Relaxed structures from a DFT study of Pd (Fm-3m); in tension along [110]

They can include metastable forms, forms that only their symmetry keeps from distorting, and reference structures, such as a clean host or a free molecule. Many lattices were held, and may come from another functional.

The crystal (Pd), relaxed in r2SCAN with its tensile strain held at 1% and its other strains free:
{"group": "Immm", "cell": {"a": 2.765, "b": 2.792, "c": 3.878}, "sites": [["Pd", "2a", 0, 0, 0]]}

The crystal (Pd), relaxed in r2SCAN with its tensile strain held at 2.5% and its other strains free:
{"group": "Immm", "cell": {"a": 2.769, "b": 2.834, "c": 3.826}, "sites": [["Pd", "2a", 0, 0, 0]]}

The crystal (Pd), relaxed in r2SCAN with its tensile strain held at 5% and its other strains free:
{"group": "Immm", "cell": {"a": 2.788, "b": 2.903, "c": 3.719}, "sites": [["Pd", "2a", 0, 0, 0]]}

The crystal (Pd), relaxed in r2SCAN with its tensile strain held at 7.5% and its other strains free:
{"group": "Immm", "cell": {"a": 2.805, "b": 2.972, "c": 3.622}, "sites": [["Pd", "2a", 0, 0, 0]]}

The crystal (Pd), relaxed in r2SCAN with its tensile strain held at 12.5% and its other strains free:
{"group": "Immm", "cell": {"a": 2.825, "b": 3.11, "c": 3.447}, "sites": [["Pd", "2a", 0, 0, 0]]}

The crystal (Pd), relaxed in r2SCAN with its tensile strain held at 8.75% and its other strains free:
{"group": "Immm", "cell": {"a": 2.809, "b": 3.007, "c": 3.581}, "sites": [["Pd", "2a", 0, 0, 0]]}

The crystal (Pd), relaxed in r2SCAN with its tensile strain held at 11.25% and its other strains free:
{"group": "Immm", "cell": {"a": 2.816, "b": 3.076, "c": 3.498}, "sites": [["Pd", "2a", 0, 0, 0]]}

The crystal (Pd), relaxed in r2SCAN with its tensile strain held at 10.63% and its other strains free:
{"group": "Immm", "cell": {"a": 2.813, "b": 3.059, "c": 3.52}, "sites": [["Pd", "2a", 0, 0, 0]]}

The crystal (Pd), relaxed in r2SCAN with its tensile strain held at 10% and its other strains free:
{"group": "Immm", "cell": {"a": 2.812, "b": 3.041, "c": 3.54}, "sites": [["Pd", "2a", 0, 0, 0]]}

The crystal (Pd), relaxed in r2SCAN with its tensile strain held at 3.75% and its other strains free:
{"group": "Immm", "cell": {"a": 2.777, "b": 2.868, "c": 3.775}, "sites": [["Pd", "2a", 0, 0, 0]]}

The crystal (Pd), relaxed in r2SCAN with its tensile strain held at 4.37% and its other strains free:
{"group": "Immm", "cell": {"a": 2.782, "b": 2.886, "c": 3.748}, "sites": [["Pd", "2a", 0, 0, 0]]}

The crystal (Pd), relaxed in r2SCAN with its tensile strain held at 8.12% and its other strains free:
{"group": "Immm", "cell": {"a": 2.807, "b": 2.989, "c": 3.602}, "sites": [["Pd", "2a", 0, 0, 0]]}

The crystal (Pd), relaxed in r2SCAN with its tensile strain held at 9.38% and its other strains free:
{"group": "Immm", "cell": {"a": 2.81, "b": 3.024, "c": 3.561}, "sites": [["Pd", "2a", 0, 0, 0]]}

The crystal (Pd), relaxed in PBEsol with its tensile strain held at 1% and its other strains free:
{"group": "Immm", "cell": {"a": 2.741, "b": 2.768, "c": 3.846}, "sites": [["Pd", "2a", 0, 0, 0]]}

The crystal (Pd), relaxed in PBEsol with its tensile strain held at 2.5% and its other strains free:
{"group": "Immm", "cell": {"a": 2.741, "b": 2.809, "c": 3.8}, "sites": [["Pd", "2a", 0, 0, 0]]}

The crystal (Pd), relaxed in PBEsol with its tensile strain held at 5% and its other strains free:
{"group": "Immm", "cell": {"a": 2.747, "b": 2.878, "c": 3.715}, "sites": [["Pd", "2a", 0, 0, 0]]}

The crystal (Pd), relaxed in PBEsol with its tensile strain held at 7.5% and its other strains free:
{"group": "Immm", "cell": {"a": 2.756, "b": 2.946, "c": 3.626}, "sites": [["Pd", "2a", 0, 0, 0]]}

The crystal (Pd), relaxed in PBEsol with its tensile strain held at 12.5% and its other strains free:
{"group": "Immm", "cell": {"a": 2.769, "b": 3.084, "c": 3.46}, "sites": [["Pd", "2a", 0, 0, 0]]}

The crystal (Pd), relaxed in PBEsol with its tensile strain held at 8.75% and its other strains free:
{"group": "Immm", "cell": {"a": 2.76, "b": 2.981, "c": 3.585}, "sites": [["Pd", "2a", 0, 0, 0]]}

The crystal (Pd), relaxed in PBEsol with its tensile strain held at 11.25% and its other strains free:
{"group": "Immm", "cell": {"a": 2.765, "b": 3.049, "c": 3.503}, "sites": [["Pd", "2a", 0, 0, 0]]}

The crystal (Pd), relaxed in PBEsol with its tensile strain held at 10.63% and its other strains free:
{"group": "Immm", "cell": {"a": 2.763, "b": 3.032, "c": 3.525}, "sites": [["Pd", "2a", 0, 0, 0]]}

The crystal (Pd), relaxed in PBEsol with its tensile strain held at 10% and its other strains free:
{"group": "Immm", "cell": {"a": 2.762, "b": 3.015, "c": 3.545}, "sites": [["Pd", "2a", 0, 0, 0]]}

The crystal (Pd), relaxed in RPBE with its tensile strain held at 1% and its other strains free:
{"group": "Immm", "cell": {"a": 2.814, "b": 2.842, "c": 3.948}, "sites": [["Pd", "2a", 0, 0, 0]]}

The crystal (Pd), relaxed in RPBE with its tensile strain held at 2.5% and its other strains free:
{"group": "Immm", "cell": {"a": 2.816, "b": 2.884, "c": 3.899}, "sites": [["Pd", "2a", 0, 0, 0]]}

The crystal (Pd), relaxed in RPBE with its tensile strain held at 5% and its other strains free:
{"group": "Immm", "cell": {"a": 2.826, "b": 2.954, "c": 3.806}, "sites": [["Pd", "2a", 0, 0, 0]]}

The crystal (Pd), relaxed in RPBE with its tensile strain held at 7.5% and its other strains free:
{"group": "Immm", "cell": {"a": 2.839, "b": 3.025, "c": 3.711}, "sites": [["Pd", "2a", 0, 0, 0]]}

The crystal (Pd), relaxed in RPBE with its tensile strain held at 12.5% and its other strains free:
{"group": "Immm", "cell": {"a": 2.86, "b": 3.165, "c": 3.532}, "sites": [["Pd", "2a", 0, 0, 0]]}

The crystal (Pd), relaxed in RPBE with its tensile strain held at 8.75% and its other strains free:
{"group": "Immm", "cell": {"a": 2.844, "b": 3.06, "c": 3.668}, "sites": [["Pd", "2a", 0, 0, 0]]}

The crystal (Pd), relaxed in RPBE with its tensile strain held at 11.25% and its other strains free:
{"group": "Immm", "cell": {"a": 2.853, "b": 3.13, "c": 3.581}, "sites": [["Pd", "2a", 0, 0, 0]]}

The crystal (Pd), relaxed in RPBE with its tensile strain held at 10.63% and its other strains free:
{"group": "Immm", "cell": {"a": 2.85, "b": 3.113, "c": 3.605}, "sites": [["Pd", "2a", 0, 0, 0]]}

The crystal (Pd), relaxed in RPBE with its tensile strain held at 10% and its other strains free:
{"group": "Immm", "cell": {"a": 2.848, "b": 3.095, "c": 3.625}, "sites": [["Pd", "2a", 0, 0, 0]]}
